Relaxed structures: P21/c MoO2(10-1) on Fm-3m Cu(110)

3 cells of MoO2(10-1) on 9 of Cu(110), with [111] along [1-10]; the film is strained by +2.7% and −2.8% in the plane and −0.2% along its normal. The learned potential PET-MAD placed the film on the substrate, for up to three pairs of terminations. DFT then relaxed up to 6 Å on each side of the interface, with the rest of the substrate held and the rest of the film rigid, and the same atoms of each slab alone.

The interface (90 Cu, 30 Mo and 60 O atoms), relaxed in r2SCAN+rVV10:
180
Lattice="-7.5718 0 0 -2.5239 -10.7081 0 0 0 38.4" pbc="T T F"
Cu -8.83 -8.925 6.834
Cu -6.306 -8.925 6.834
Cu -3.782 -8.925 6.834
Cu -8.83 -5.356 6.834
Cu -6.306 -5.356 6.834
Cu -3.782 -5.356 6.834
Cu -6.306 -1.787 6.834
Cu -3.782 -1.787 6.834
Cu -1.258 -1.787 6.834
Cu -7.568 -7.141 7.969
Cu -5.044 -7.141 7.969
Cu -2.52 -7.141 7.969
Cu -7.568 -3.571 7.969
Cu -5.044 -3.571 7.969
Cu -2.52 -3.571 7.969
Cu -7.568 -0.002 7.969
Cu -5.044 -0.002 7.969
Cu -2.52 -0.002 7.969
Cu -8.829 -8.923 9.266
Cu -6.305 -8.923 9.266
Cu -3.781 -8.923 9.266
Cu -8.829 -5.354 9.266
Cu -6.305 -5.354 9.266
Cu -3.781 -5.354 9.266
Cu -6.305 -1.784 9.266
Cu -3.781 -1.784 9.266
Cu -1.257 -1.784 9.266
Cu -7.57 -7.139 10.501
Cu -5.046 -7.139 10.501
Cu -2.523 -7.139 10.501
Cu -7.57 -3.57 10.501
Cu -5.046 -3.57 10.501
Cu -2.523 -3.57 10.501
Cu -7.57 0 10.501
Cu -5.046 0 10.501
Cu -2.523 0 10.501
Cu -8.834 -8.924 11.74
Cu -6.31 -8.924 11.74
Cu -3.786 -8.924 11.74
Cu -6.31 -5.354 11.74
Cu -3.786 -5.354 11.74
Cu -1.262 -5.354 11.74
Cu -6.31 -1.785 11.74
Cu -3.786 -1.785 11.74
Cu -1.262 -1.785 11.74
Cu -10.091 -10.704 13.021
Cu -5.044 -10.706 13.008
Cu -7.572 -7.145 13.017
Cu -5.045 -7.139 12.999
Cu -2.517 -7.14 13.008
Cu -7.567 -3.566 13.012
Cu -5.05 -3.569 13.008
Cu -2.515 -3.565 13.006
Cu -5.047 0.001 13.009
Cu -6.308 -8.923 14.247
Cu -3.772 -8.93 14.248
Cu -3.779 -5.349 14.239
Cu -3.777 -1.781 14.241
Cu -8.828 -8.935 14.281
Cu -8.82 -5.355 14.251
Cu -6.308 -5.361 14.259
Cu -6.31 -1.774 14.256
Cu -1.251 -1.777 14.267
Cu -7.555 -10.706 15.528
Cu -5.029 -10.701 15.511
Cu -5.03 -7.145 15.492
Cu -2.499 -7.145 15.506
Cu -7.553 -3.559 15.532
Cu -5.054 -3.552 15.509
Cu -2.511 -3.568 15.517
Cu -7.578 -7.156 15.566
Cu -7.566 -0.01 15.587
Cu -6.286 -8.922 16.739
Cu -3.783 -5.33 16.707
Cu -3.749 -8.928 16.776
Cu -6.301 -5.361 16.794
Cu -8.823 -5.338 16.783
Cu -6.302 -1.756 16.793
Cu -3.758 -1.776 16.752
Cu -1.249 -1.778 16.78
Cu -8.82 -8.964 16.854
Cu -4.991 -10.666 17.934
Cu -5.043 -7.158 17.947
Cu -2.563 -7.109 17.881
Cu -4.977 -3.513 17.921
Cu -7.611 -3.604 17.975
Cu -2.506 -3.525 18.029
Cu -5.038 -0.08 18.024
Cu -7.484 -7.077 18.057
Cu -10.04 -10.647 18.264
O -6.235 -10.254 19.482
O -1.277 -0.79 19.535
O -8.084 -7.995 19.595
O -4.748 -4.412 19.576
O -6.961 -2.962 19.63
O -2.754 -6.546 19.655
Mo -1.22 -2.59 20.429
Mo -8.004 -9.756 20.472
Mo -4.615 -6.169 20.472
Mo -2.149 -8.058 20.708
Mo -6.352 -4.5 20.709
Mo -2.976 -0.939 20.679
O -4.13 -7.993 21.356
O -8.341 -4.415 21.351
O -4.959 -0.857 21.383
O -9.588 -9.831 21.643
O -6.234 -6.28 21.612
O -2.858 -2.704 21.568
O -6.853 -8.976 21.852
O -3.498 -5.398 21.874
O -7.711 -1.823 21.882
O -2.098 -0.013 22.044
O -8.829 -7.157 22.084
O -5.47 -3.588 22.082
Mo -5.121 -8.901 22.875
Mo -1.751 -5.319 22.874
Mo -5.963 -1.753 22.881
Mo -7.007 -7.368 23.028
Mo -3.642 -3.785 23.026
Mo -0.283 -0.22 23.037
O -3.333 -9.149 23.913
O -7.529 -5.581 23.903
O -4.164 -2.01 23.903
O -5.282 -7.343 24.057
O -1.915 -3.763 24.052
O -6.129 -0.204 24.068
O -5.959 -9.988 24.265
O -2.587 -6.412 24.271
O -6.798 -2.846 24.272
O -8.078 -8.333 24.408
O -4.703 -4.755 24.407
O -1.352 -1.19 24.41
Mo -2.383 -8.095 25.293
Mo -6.59 -4.526 25.293
Mo -3.224 -0.956 25.293
Mo -7.553 -10.006 25.446
Mo -4.188 -6.436 25.446
Mo -0.823 -2.867 25.446
O -9.418 -9.759 26.385
O -6.053 -6.189 26.385
O -2.688 -2.62 26.385
O -3.957 -8.073 26.524
O -8.164 -4.503 26.524
O -4.798 -0.934 26.524
O -8.845 -7.177 26.668
O -5.479 -3.608 26.668
O -2.114 -0.039 26.668
O -6.605 -8.928 26.824
O -3.24 -5.359 26.824
O -7.446 -1.79 26.824
Mo -7.135 -7.173 27.704
Mo -3.77 -3.603 27.704
Mo -0.405 -0.034 27.704
Mo -4.826 -9.178 27.823
Mo -1.461 -5.609 27.823
Mo -5.668 -2.039 27.823
O -5.363 -7.432 28.834
O -1.998 -3.862 28.834
O -6.205 -0.293 28.834
O -3.139 -9.212 28.962
O -7.346 -5.643 28.962
O -3.98 -2.073 28.962
O -7.981 -8.246 29.176
O -4.616 -4.676 29.176
O -1.251 -1.107 29.176
O -5.888 -10.075 29.327
O -2.522 -6.505 29.327
O -6.729 -2.936 29.327
Mo -7.776 -9.992 30.087
Mo -4.411 -6.422 30.087
Mo -1.046 -2.853 30.087
Mo -2.123 -8.275 30.216
Mo -6.33 -4.705 30.216
Mo -2.965 -1.136 30.216
O -3.593 -7.675 31.298
O -7.8 -4.106 31.298
O -4.435 -0.536 31.298
O -8.697 -9.177 31.551
O -5.332 -5.608 31.551
O -1.967 -2.038 31.551

The strained slab of P21/c MoO2(10-1) alone (30 Mo and 60 O atoms), relaxed in r2SCAN+rVV10:
90
Lattice="-7.5718 0 0 -2.5239 -10.7081 0 0 0 25.6" pbc="T T F"
O -6.434 -10.53 6.745
O -8.645 -8.747 6.719
O -3.069 -6.961 6.745
O -5.28 -5.177 6.719
O -7.275 -3.391 6.745
O -1.915 -1.608 6.719
Mo -7.752 -9.888 7.981
Mo -4.387 -6.319 7.981
Mo -1.022 -2.749 7.981
Mo -2.239 -8.082 8.102
Mo -6.445 -4.513 8.102
Mo -3.08 -0.943 8.102
O -9.587 -9.918 8.79
O -4.134 -8.118 8.754
O -6.221 -6.349 8.79
O -8.34 -4.548 8.754
O -2.856 -2.779 8.79
O -4.975 -0.979 8.754
O -6.841 -8.948 9.268
O -3.476 -5.378 9.268
O -7.683 -1.809 9.268
O -4.634 -10.666 9.367
O -8.84 -7.096 9.367
O -5.475 -3.527 9.367
Mo -5.133 -8.885 10.357
Mo -6.999 -7.319 10.438
Mo -1.767 -5.316 10.357
Mo -3.634 -3.75 10.438
Mo -5.974 -1.746 10.357
Mo -0.269 -0.18 10.438
O -3.298 -9.117 11.304
O -7.505 -5.547 11.304
O -4.14 -1.978 11.304
O -5.285 -7.274 11.462
O -1.919 -3.704 11.462
O -6.126 -0.135 11.462
O -5.942 -9.959 11.698
O -2.576 -6.389 11.697
O -6.783 -2.82 11.697
O -8.048 -8.285 11.803
O -4.683 -4.715 11.803
O -1.318 -1.146 11.803
Mo -2.374 -8.062 12.721
Mo -6.581 -4.493 12.721
Mo -3.216 -0.924 12.721
Mo -7.545 -9.973 12.875
Mo -4.179 -6.404 12.875
Mo -0.814 -2.835 12.875
O -9.409 -9.726 13.814
O -6.044 -6.157 13.814
O -2.679 -2.588 13.814
O -3.948 -8.04 13.953
O -8.155 -4.471 13.953
O -4.79 -0.901 13.953
O -8.836 -7.145 14.097
O -5.471 -3.576 14.097
O -2.106 -0.006 14.097
O -6.596 -8.896 14.253
O -3.231 -5.327 14.253
O -7.438 -1.757 14.253
Mo -7.127 -7.14 15.132
Mo -3.761 -3.571 15.132
Mo -0.396 -0.002 15.132
Mo -4.818 -9.146 15.252
Mo -1.453 -5.576 15.252
Mo -5.659 -2.007 15.252
O -5.355 -7.399 16.263
O -1.99 -3.83 16.263
O -6.196 -0.261 16.263
O -3.13 -9.18 16.391
O -7.337 -5.61 16.391
O -3.972 -2.041 16.391
O -7.973 -8.213 16.605
O -4.607 -4.644 16.605
O -1.242 -1.075 16.605
O -5.879 -10.042 16.756
O -2.514 -6.473 16.756
O -6.72 -2.903 16.756
Mo -7.767 -9.959 17.516
Mo -4.402 -6.39 17.516
Mo -1.037 -2.82 17.516
Mo -2.115 -8.242 17.645
Mo -6.321 -4.673 17.645
Mo -2.956 -1.103 17.645
O -3.585 -7.643 18.727
O -7.791 -4.073 18.727
O -4.426 -0.504 18.727
O -8.689 -9.144 18.98
O -5.324 -5.575 18.98
O -1.958 -2.006 18.98
